Relaxed crystal structures

ReCo (P-6m2), relaxed in r2SCAN:
{"group": "P-6m2", "cell": {"a": 2.669, "c": 4.161}, "sites": [["Co", "1a", 0, 0, 0], ["Re", "1d", "1/3", "2/3", 0.5]]}

Ta2Co5Rh (P4/mmm), relaxed in r2SCAN:
{"group": "P4/mmm", "cell": {"a": 5.213, "c": 3.646}, "sites": [["Rh", "1a", 0, 0, 0], ["Co", "1c", 0.5, 0.5, 0], ["Ta", "2f", 0, 0.5, 0], ["Co", "4k", 0.2567, 0.2567, 0.5]]}

TiWCo6 (Fm-3m), relaxed in r2SCAN:
{"group": "Fm-3m", "cell": {"a": 7.135}, "sites": [["Ti", "4a", 0, 0, 0], ["W", "4b", 0.5, 0.5, 0.5], ["Co", "24d", 0, 0.25, 0.25]]}

MgCo2Zn (I4/mmm), relaxed in r2SCAN:
{"group": "I4/mmm", "cell": {"a": 3.796, "c": 7.238}, "sites": [["Mg", "2a", 0, 0, 0], ["Co", "4d", 0, 0.5, 0.25], ["Zn", "2b", 0, 0, 0.5]]}

Ta2Co3Rh3 (Im-3m), relaxed in r2SCAN:
{"group": "Im-3m", "cell": {"a": 7.538}, "sites": [["Ta", "8c", 0.25, 0.25, 0.25], ["Co", "12e", 0.2416, 0, 0], ["Rh", "12d", 0.25, 0, 0.5]]}

Nb2Co3Rh3 (Im-3m), relaxed in r2SCAN:
{"group": "Im-3m", "cell": {"a": 7.547}, "sites": [["Nb", "8c", 0.25, 0.25, 0.25], ["Co", "12e", 0.2424, 0, 0], ["Rh", "12d", 0.25, 0, 0.5]]}

Ta2Co3Ir3 (Im-3m), relaxed in r2SCAN:
{"group": "Im-3m", "cell": {"a": 7.582}, "sites": [["Ta", "8c", 0.25, 0.25, 0.25], ["Co", "12e", 0.2424, 0, 0], ["Ir", "12d", 0.25, 0, 0.5]]}

TaCo2Ir (I4/mmm), relaxed in r2SCAN:
{"group": "I4/mmm", "cell": {"a": 7.461, "c": 7.525}, "sites": [["Ta", "8f", 0.25, 0.25, 0.25], ["Co", "4e", 0, 0, 0.2471], ["Co", "8i", 0.2432, 0, 0], ["Co", "4d", 0, 0.5, 0.25], ["Ir", "8j", 0.2413, 0.5, 0]]}

Ta4Co6Rh5Ir (I-4m2), relaxed in r2SCAN:
{"group": "I-4m2", "cell": {"a": 7.583, "c": 7.474}, "sites": [["Ir", "2a", 0, 0, 0], ["Rh", "2b", 0, 0, 0.5], ["Rh", "8i", 0.2518, 0, 0.7493], ["Co", "4f", 0, 0.5, 0.9858], ["Co", "8i", 0.2547, 0, 0.2494], ["Ta", "8g", 0.2504, 0.2504, 0]]}
